Relaxed structures: P4/mmm FePd(001) on F-43m GaP(100)

4 cells of FePd(001) on 2 of GaP(100), with [010] along [001]; the film is strained by +0.6% and +0.6% in the plane and −0.7% along its normal. The learned potential PET-MAD placed the film on the substrate, for up to three pairs of terminations. DFT then relaxed up to 6 Å on each side of the interface, with the rest of the substrate held and the rest of the film rigid, and the same atoms of each slab alone.

The interface (16 Fe, 14 Ga, 14 P and 16 Pd atoms), relaxed in r2SCAN+rVV10:
60
Lattice="3.8427 3.8427 0 -3.8427 3.8427 0 0 0 44.8" pbc="T T F"
Ga 1.922 1.923 6.958
P -1.916 3.591 7.089
P 1.925 4.096 7.089
Ga -3.838 3.842 8.536
Ga 0.003 3.841 8.537
P 0.007 1.92 9.921
P -0.002 5.763 9.92
Ga -1.92 1.922 11.268
Ga -1.917 5.763 11.276
P -1.921 3.843 12.629
P 1.921 3.843 12.629
Ga 0 0 13.987
Ga 0 3.843 13.987
P 0 1.921 15.346
P 0 5.764 15.346
Ga -1.921 1.921 16.705
Ga 1.921 1.921 16.705
P -1.921 3.843 18.063
P 1.921 3.843 18.063
Ga 0 3.842 19.366
Ga 0 0.001 19.492
P 0.203 2.028 20.804
P -0.198 5.658 20.803
Ga -1.919 1.922 21.647
Ga 0.861 2.783 23.167
Ga -0.858 4.92 23.165
P -2.667 2.987 23.687
P 2.669 4.721 23.695
Fe 0.947 1.003 25.029
Fe -0.942 6.699 25.027
Fe -0.895 2.885 25.138
Fe 0.893 4.83 25.142
Pd -2.881 2.909 26.959
Pd 0.973 2.889 26.958
Pd -0.971 4.819 26.963
Pd 2.883 4.799 26.955
Fe 0.96 0.974 28.811
Fe -0.958 2.893 28.798
Fe 2.886 2.891 28.811
Fe 0.959 4.816 28.798
Pd -0.96 0.972 30.652
Pd -2.881 2.894 30.652
Pd 0.962 2.894 30.652
Pd -0.96 4.815 30.652
Fe 0.962 0.972 32.5
Fe -0.96 2.894 32.5
Fe 2.883 2.894 32.5
Fe 0.962 4.815 32.5
Pd -0.96 0.972 34.347
Pd -2.881 2.894 34.347
Pd 0.962 2.894 34.347
Pd -0.96 4.815 34.347
Fe 0.962 0.972 36.195
Fe -0.96 2.894 36.195
Fe 2.883 2.894 36.195
Fe 0.962 4.815 36.195
Pd -0.96 0.972 38.042
Pd -2.881 2.894 38.042
Pd 0.962 2.894 38.042
Pd -0.96 4.815 38.042

The strained slab of P4/mmm FePd(001) alone (16 Fe and 16 Pd atoms), relaxed in r2SCAN+rVV10:
32
Lattice="3.8427 3.8427 0 -3.8427 3.8427 0 0 0 26.88" pbc="T T F"
Fe 0.959 0.968 6.982
Fe -0.962 2.889 6.982
Fe 2.881 2.889 6.982
Fe 0.959 4.811 6.982
Pd -0.962 0.968 8.81
Pd -2.883 2.889 8.81
Pd 0.959 2.889 8.81
Pd -0.962 4.811 8.81
Fe 0.959 0.968 10.67
Fe -0.962 2.889 10.67
Fe 2.881 2.889 10.67
Fe 0.959 4.811 10.67
Pd -0.962 0.968 12.516
Pd -2.883 2.889 12.516
Pd 0.959 2.889 12.516
Pd -0.962 4.811 12.516
Fe 0.959 0.968 14.364
Fe -0.962 2.889 14.364
Fe 2.881 2.889 14.364
Fe 0.959 4.811 14.364
Pd -0.962 0.968 16.211
Pd -2.883 2.889 16.211
Pd 0.959 2.889 16.211
Pd -0.962 4.811 16.211
Fe 0.959 0.968 18.059
Fe -0.962 2.889 18.059
Fe 2.881 2.889 18.059
Fe 0.959 4.811 18.059
Pd -0.962 0.968 19.907
Pd -2.883 2.889 19.907
Pd 0.959 2.889 19.907
Pd -0.962 4.811 19.907

The interface (16 Fe, 14 Ga, 14 P and 16 Pd atoms), relaxed in r2SCAN+rVV10:
60
Lattice="3.8427 3.8427 0 -3.8427 3.8427 0 0 0 46.08" pbc="T T F"
P -1.919 3.831 6.602
Ga -3.376 3.841 8.295
Ga -0.467 3.842 8.299
P 0.002 1.92 9.577
P 0 5.765 9.577
Ga 1.923 1.947 10.957
Ga 1.922 5.737 10.955
P -1.922 3.842 12.299
P 1.921 3.842 12.326
Ga 0 0 13.665
Ga 0 3.843 13.665
P 0 1.921 15.024
P 0 5.764 15.024
Ga -1.921 1.921 16.383
Ga 1.921 1.921 16.383
P -1.921 3.843 17.741
P 1.921 3.843 17.741
Ga 0 0 19.1
Ga 0 3.843 19.1
P -0.008 1.921 20.452
P 0.007 5.764 20.453
Ga -1.921 1.921 21.841
Ga 1.92 1.921 21.793
P 1.923 3.808 23.178
P -1.92 3.877 23.178
Ga 0.004 3.852 24.621
Ga 0.003 7.676 24.621
P -1.902 1.921 25.721
Fe 0.138 1.921 26.464
Fe 1.937 3.58 26.541
Fe -1.906 4.105 26.54
Fe -0.104 5.764 26.458
Pd -1.905 1.922 28.295
Pd -3.826 3.843 28.358
Pd 0.017 3.843 28.358
Pd -1.904 5.764 28.489
Fe -0.005 1.922 30.22
Fe -1.905 3.804 30.225
Fe 1.938 3.882 30.225
Fe 0.038 5.764 30.22
Pd -1.905 1.922 32.071
Pd -3.827 3.843 32.071
Pd 0.016 3.843 32.071
Pd -1.905 5.764 32.071
Fe 0.016 1.921 33.918
Fe -1.905 3.843 33.918
Fe 1.938 3.843 33.918
Fe 0.016 5.764 33.918
Pd -1.905 1.922 35.766
Pd -3.827 3.843 35.766
Pd 0.016 3.843 35.766
Pd -1.905 5.764 35.766
Fe 0.016 1.921 37.613
Fe -1.905 3.843 37.613
Fe 1.938 3.843 37.613
Fe 0.016 5.764 37.613
Pd -1.905 1.922 39.461
Pd -3.827 3.843 39.461
Pd 0.016 3.843 39.461
Pd -1.905 5.764 39.461
